Relaxed surfaces of Zn4TeSe2S (I-4)

Miller indices refer to the conventional cell with roughly a = 5.7 Å, c = 11.3 Å. A slab's termination, or an adsorbate's site, needn't be the most stable one. Unless it was free, the lattice is the bulk crystal's, which may come from another functional.

A (102) slab (6 S, 12 Se, 6 Te and 24 Zn atoms), relaxed in r2SCAN+rVV10 with the first 16 atoms held:
48
Lattice="5.6636 0 0 0 15.9957 0 0 0 24.4765" pbc="T T F"
Zn 1.53 3.919 11.129
Zn 1.398 0.114 11.188
S 2.832 1.97 11.205
Se 2.832 5.969 11.205
Se 2.832 9.968 11.205
Zn 1.302 11.892 11.154
Te 2.832 13.967 11.205
Zn 1.434 7.951 11.348
Zn 4.361 9.912 13.128
Zn 4.134 1.889 13.154
Te 0 3.964 13.204
Zn 4.23 6.107 13.187
S 0 7.963 13.204
Se 0 11.962 13.204
Se 0 15.961 13.204
Zn 4.266 13.944 13.348
Te 2.974 2.003 6.851
Se 2.94 10.05 6.99
Se 2.895 13.882 7.057
S 2.922 5.951 7.152
Zn 1.729 4.092 7.632
Zn 1.997 7.959 7.593
Zn 1.706 11.935 7.748
Zn 1.778 15.896 7.653
Zn 4.312 13.903 9.042
Zn 4.146 5.899 9.11
Zn 4.152 10.122 9.094
Zn 4.152 1.951 9.199
Se 5.628 3.94 9.231
Te 5.655 8.004 9.181
S 5.626 11.959 9.219
Se 5.63 15.974 9.209
Se 2.807 1.939 15.212
Se 2.797 5.967 15.188
Zn 1.237 7.872 15.241
Te 2.815 9.945 15.221
S 2.791 13.995 15.177
Zn 1.379 12.112 15.264
Zn 1.402 15.918 15.282
Zn 1.418 3.946 15.405
Zn 4.655 2.088 16.729
Zn 4.631 5.928 16.72
Zn 4.463 13.91 16.719
Zn 4.784 9.92 16.847
S 0.046 4.013 17.262
Se 0.106 12.02 17.344
Se 0.146 7.863 17.414
Te 0.107 15.944 17.562

A (110) slab (6 S, 12 Se, 6 Te and 24 Zn atoms), relaxed in r2SCAN+rVV10:
48
Lattice="8.0095 0 0 0 11.2941 0 0 0 26.2743" pbc="T T F"
S 1.737 2.622 6.947
Se 2.23 8.248 6.861
Zn 3.296 9.962 7.738
Zn 0.799 4.284 7.792
Te 4.021 5.318 8.756
Te 7.961 10.983 8.751
Zn 1.76 1.595 8.96
Zn 2.241 7.267 9.045
Se 3.937 0.299 9.209
Se 0.077 5.917 9.219
Zn 5.847 6.776 9.608
Zn 6.177 1.174 9.669
Zn 3.897 9.926 11.049
Se 1.919 2.814 11.135
S 6.052 2.895 11.147
Zn 3.988 4.182 11.076
Zn 7.988 4.252 11.066
S 2.087 8.489 11.083
Zn 0.148 9.856 11.065
Se 5.963 8.563 11.167
Zn 2.165 7.19 13.034
Te 4.026 0.139 13.138
Zn 6.204 1.559 13.071
Se 3.988 5.572 13.135
Te 7.988 5.786 13.137
Se 0.017 11.219 13.14
Zn 1.84 1.543 13.241
Zn 5.811 7.206 13.203
Se 6.051 2.916 15.107
Se 2.086 8.461 15.139
S 5.962 8.542 15.127
S 1.918 2.842 15.191
Zn 3.856 4.208 15.209
Zn 0.108 4.279 15.226
Zn 0.016 9.829 15.199
Zn 4.027 9.899 15.209
Zn 5.838 6.821 16.605
Zn 6.167 1.129 16.667
Se 3.928 0.27 17.055
Se 0.068 5.946 17.065
Zn 1.763 1.62 17.23
Zn 2.244 7.242 17.315
Te 4.053 5.336 17.524
Te 7.993 10.965 17.519
Zn 0.709 4.315 18.536
Zn 3.206 9.932 18.482
S 2.268 8.269 19.328
Se 1.775 2.601 19.413

A (001) slab (3 S, 6 Se, 3 Te and 12 Zn atoms), relaxed in r2SCAN+rVV10 with the first 12 atoms held:
24
Lattice="5.6636 0 0 0 5.6636 0 0 0 31.2012" pbc="T T F"
Zn 1.302 1.398 12.777
Zn 4.361 4.266 12.777
Se 2.832 0 14.1
S 0 2.832 14.1
Zn 4.23 1.53 15.422
Zn 1.434 4.134 15.422
Te 0 0 16.923
Se 2.832 2.832 16.923
Zn 1.53 1.434 18.424
Zn 4.134 4.23 18.424
S 2.832 0 19.747
Se 0 2.832 19.747
Zn 1.491 1.449 8.217
Se 5.509 2.973 8.283
S 2.937 5.547 8.388
Zn 4.276 1.311 9.722
Zn 1.392 4.329 9.72
Se 0.008 0 11.253
Te 2.831 2.824 11.268
Zn 4.227 1.341 21.103
Zn 1.431 4.323 21.103
Se 5.451 5.444 22.556
Zn 1.298 1.407 22.833
Te 3.056 3.053 22.796

A (103) slab (8 S, 16 Se, 8 Te and 32 Zn atoms), relaxed in r2SCAN+rVV10 with the first 22 atoms held:
64
Lattice="10.5868 0 0 3.0298 10.9144 0 0 0 26.8009" pbc="T T F"
Zn 4.482 0.343 11.377
Zn 5.997 5.8 11.377
Te 7.539 3.785 11.833
Te 9.054 9.242 11.833
Zn 9.951 4.603 12.236
Zn 11.466 10.061 12.236
S 11.318 2.736 12.617
S 12.833 8.193 12.617
Zn 2.935 3.476 12.924
Zn 4.45 8.933 12.924
Se 4.509 1.687 13.4
Se 6.024 7.144 13.4
Zn 6.729 2.522 13.93
Zn 8.244 7.979 13.93
Se 8.288 0.638 14.184
Se 9.803 6.095 14.184
Zn 10.524 1.605 14.512
Zn 12.039 7.062 14.512
Te 2.995 5.046 14.968
Te 4.509 10.504 14.968
Zn 3.891 0.408 15.371
Zn 5.406 5.865 15.371
Se 6.044 10.128 6.862
Se 8.248 3.43 7.73
Se 9.726 8.962 7.744
Zn 7.983 10.583 7.972
Te 1.487 2.292 8.299
Te 3.032 7.755 8.364
Zn 7.322 5.331 8.494
Zn 11.812 9.492 8.709
Zn 10.374 4.085 8.774
Zn 5.167 9.168 8.779
S 5.264 1.478 9.465
Zn 3.583 3.056 9.466
S 6.692 7.093 9.544
Zn 8.97 7.778 9.7
Zn 7.474 2.188 9.761
Se 9.082 0.418 10.248
Se 10.543 5.929 10.273
Zn 2.26 6.843 10.643
Zn 0.774 1.315 10.668
Se 3.732 4.854 11.039
Se 5.262 10.287 11.017
S 6.804 4.005 15.747
S 8.314 9.452 15.791
Zn 8.972 4.9 16.198
Zn 10.478 10.3 16.204
Se 10.524 2.994 16.509
Se 12.047 8.385 16.579
Zn 2.183 3.723 17.063
Zn 3.723 9.248 17.108
Zn 6.124 2.451 17.28
Se 5.432 7.428 17.285
Se 3.769 1.9 17.357
Zn 9.91 1.235 18.009
Zn 7.895 8.533 17.961
Zn 11.273 6.636 18.059
Zn 3.867 6.189 18.316
Te 7.472 0.706 18.489
Te 8.847 6.147 18.455
Zn 2.965 0.09 18.886
S 3.758 10.652 18.919
S 2.148 5.105 18.982
Se 7.526 9.689 19.933

A (102) slab (9 S, 18 Se, 9 Te and 36 Zn atoms), relaxed in r2SCAN+rVV10 with the first 24 atoms held:
72
Lattice="5.6636 0 0 0 15.9957 0 0 0 30.4749" pbc="T T F"
Zn 4.361 9.912 13.128
Zn 4.134 1.889 13.154
Te 0 3.964 13.204
Zn 4.23 6.107 13.187
S 0 7.963 13.204
Se 0 11.962 13.204
Se 0 15.961 13.204
Zn 4.266 13.944 13.348
Zn 1.53 15.904 15.128
Se 2.832 1.959 15.204
Se 2.832 5.957 15.204
Zn 1.302 7.881 15.153
Te 2.832 9.956 15.204
Zn 1.398 12.099 15.187
S 2.832 13.955 15.204
Zn 1.434 3.941 15.347
Zn 4.361 5.901 17.127
Zn 4.23 2.096 17.186
S 0 3.952 17.203
Se 0 7.951 17.203
Se 0 11.95 17.203
Zn 4.134 13.874 17.153
Te 0 15.949 17.203
Zn 4.266 9.933 17.347
Te 2.99 2.009 6.804
Se 2.962 10.05 6.97
Se 2.919 13.873 7.028
S 2.943 5.947 7.13
Zn 1.746 4.091 7.616
Zn 2.027 7.957 7.581
Zn 1.813 15.894 7.621
Zn 1.729 11.932 7.736
Zn 4.345 13.901 9.006
Zn 4.189 1.951 9.137
Zn 4.174 5.891 9.082
Zn 4.179 10.126 9.07
Se 5.66 3.938 9.232
Te 0.011 8.002 9.156
S 5.654 11.958 9.215
Se 5.656 15.972 9.169
S 2.861 1.953 11.137
Zn 1.378 0.12 11.181
Zn 1.561 3.904 11.151
Se 2.857 5.975 11.175
Se 2.849 9.962 11.177
Zn 1.32 11.897 11.169
Te 2.859 13.98 11.168
Zn 1.424 7.95 11.338
Zn 1.519 11.904 19.137
Zn 1.283 3.856 19.16
Te 2.852 5.928 19.222
Zn 1.431 8.092 19.164
S 2.853 9.96 19.237
Se 2.858 1.958 19.266
Se 2.865 13.943 19.25
Zn 1.453 15.934 19.328
Se 5.661 3.923 21.243
Se 5.657 7.95 21.176
S 5.656 15.979 21.189
Zn 4.271 1.9 21.338
Zn 4.098 9.853 21.268
Te 0.006 11.93 21.251
Zn 4.244 14.101 21.309
Zn 4.277 5.933 21.421
Zn 1.855 4.073 22.75
Zn 1.815 7.912 22.725
Zn 1.658 15.894 22.74
Zn 1.986 11.901 22.864
S 2.902 6.003 23.275
Se 2.999 9.839 23.436
Se 2.959 14.005 23.38
Te 2.956 1.932 23.604
